Relaxed point defects in V12Al3C8 (P63/mcm)

Each is one defect in a periodic cell, named by the atoms that it adds and removes. Nearby atoms may have rearranged, and its site needn't be the most stable one. Unless it was free, the lattice is the bulk crystal's, which may come from another functional.

One interstitial Cu atom (Al18C48CuV72), relaxed in r2SCAN with the lattice free:
139
Lattice="-0.0017 -8.7517 0 7.58 -4.3744 0 0 0 22.591" pbc="T T T"
V 6.679 -11.565 1.22
V 4.16 -10.308 1.215
V 6.849 -8.756 1.215
V 1.807 -8.745 1.193
V 4.153 -7.192 1.219
V 1.627 -5.929 1.218
V 6.672 -5.937 1.193
V 4.323 -4.373 1.218
V 1.636 -2.832 1.183
C 0.84 -1.453 2.32
C 5.895 -10.208 2.395
C 3.378 -8.752 2.385
C 0.839 -7.288 2.387
C 5.892 -7.3 2.385
C 3.37 -5.835 2.402
C 0.843 -4.381 2.385
C 5.894 -4.37 2.387
C 3.374 -2.919 2.385
V 2.524 -4.369 3.428
V 0.023 -2.881 3.45
V 2.486 -1.459 3.45
V 0.017 -0.027 3.379
V 5.054 -11.659 3.532
V 7.572 -10.206 3.532
V 5.059 -8.76 3.451
V 2.522 -7.304 3.512
V 5.066 -5.835 3.512
Al 6.956 -12.045 5.636
Al 3.767 -10.196 5.636
Cu 5.89 -10.199 5.636
Al 1.66 -8.773 5.636
Al 6.948 -8.359 5.636
Al 4.213 -7.295 5.636
Al 1.721 -5.819 5.636
Al 6.769 -5.823 5.636
Al 4.181 -4.399 5.636
Al 1.696 -2.936 5.636
V 5.054 -11.659 7.741
V 7.572 -10.206 7.741
V 5.059 -8.76 7.822
V 2.522 -7.304 7.761
V 5.066 -5.835 7.761
V 2.524 -4.369 7.845
V 0.023 -2.881 7.823
V 2.486 -1.459 7.823
V 0.017 -0.027 7.893
C 5.895 -10.208 8.878
C 3.378 -8.752 8.887
C 0.839 -7.288 8.885
C 5.892 -7.3 8.887
C 3.37 -5.835 8.87
C 0.843 -4.381 8.888
C 5.894 -4.37 8.885
C 3.374 -2.919 8.888
C 0.84 -1.453 8.952
V 6.678 -11.565 10.053
V 4.16 -10.308 10.057
V 6.849 -8.756 10.057
V 1.807 -8.745 10.079
V 4.153 -7.192 10.053
V 1.627 -5.929 10.055
V 6.672 -5.937 10.079
V 4.323 -4.373 10.055
V 1.636 -2.832 10.09
C 2.533 -10.209 11.3
C 2.531 -7.287 11.295
C 7.576 -7.297 11.3
C 0 -5.836 11.289
C 5.047 -5.834 11.295
C 5.056 -2.918 11.289
V 5.953 -10.309 12.522
V 3.257 -8.75 12.527
V 0.9 -7.194 12.522
V 5.951 -7.194 12.527
V 3.425 -5.931 12.523
V 0.729 -4.378 12.525
V 5.782 -4.375 12.522
V 3.429 -2.819 12.525
V 0.9 -1.557 12.53
C 6.739 -11.67 13.694
C 4.213 -10.208 13.697
C 1.683 -8.752 13.698
C 6.736 -8.752 13.697
C 4.211 -7.292 13.698
C 1.685 -5.833 13.697
C 6.739 -5.832 13.698
C 4.211 -4.374 13.697
C 1.687 -2.919 13.699
V 5.053 -8.751 14.733
V 2.528 -4.376 14.732
V 0.001 0 14.732
V 5.054 -11.668 14.813
V 2.526 -7.293 14.813
V 0 -5.836 14.813
V 5.054 -5.833 14.813
V 0.001 -2.918 14.814
V 2.529 -1.459 14.814
Al 5.884 -10.189 16.932
Al 3.393 -8.751 16.932
Al 0.83 -7.314 16.932
Al 5.884 -7.313 16.932
Al 3.358 -5.814 16.932
Al 0.867 -4.377 16.932
Al 5.921 -4.375 16.932
Al 3.359 -2.939 16.932
Al 0.832 -1.439 16.932
V 0.001 -2.918 19.049
V 2.529 -1.459 19.049
V 5.054 -11.668 19.051
V 5.053 -8.751 19.131
V 2.526 -7.293 19.05
V 0 -5.836 19.051
V 5.054 -5.833 19.05
V 2.528 -4.376 19.131
V 0.001 0 19.131
C 6.739 -11.67 20.169
C 4.213 -10.208 20.166
C 1.683 -8.752 20.165
C 6.736 -8.752 20.166
C 4.211 -7.292 20.165
C 1.685 -5.833 20.166
C 6.739 -5.832 20.165
C 4.211 -4.374 20.166
C 1.687 -2.919 20.164
V 5.953 -10.309 21.341
V 3.257 -8.75 21.337
V 0.9 -7.194 21.341
V 5.951 -7.194 21.337
V 3.425 -5.931 21.34
V 0.729 -4.378 21.338
V 5.782 -4.375 21.341
V 3.429 -2.819 21.338
V 0.9 -1.557 21.334
C 2.533 -10.209 22.563
C 2.531 -7.287 22.569
C 7.576 -7.297 22.563
C 0 -5.836 22.574
C 5.047 -5.834 22.569
C 5.056 -2.917 22.574
